Relaxed crystal structures

MgInGaTe4 (I-4), relaxed in r2SCAN:
{"group": "I-4", "cell": {"a": 6.234, "c": 12.305}, "sites": [["Mg", "2a", 0, 0, 0], ["In", "2c", 0, 0.5, 0.25], ["Ga", "2b", 0, 0, 0.5], ["Te", "8g", 0.2156, 0.2591, 0.63]]}

CdTe (F-43m), relaxed in r2SCAN:
{"group": "F-43m", "cell": {"a": 6.558}, "sites": [["Cd", "4a", 0, 0, 0], ["Te", "4c", 0.25, 0.25, 0.25]]}

CdInGaTe4 (I-4), relaxed in r2SCAN:
{"group": "I-4", "cell": {"a": 6.244, "c": 12.321}, "sites": [["Cd", "2a", 0, 0, 0], ["In", "2c", 0, 0.5, 0.25], ["Ga", "2b", 0, 0, 0.5], ["Te", "8g", 0.2121, 0.258, 0.6316]]}
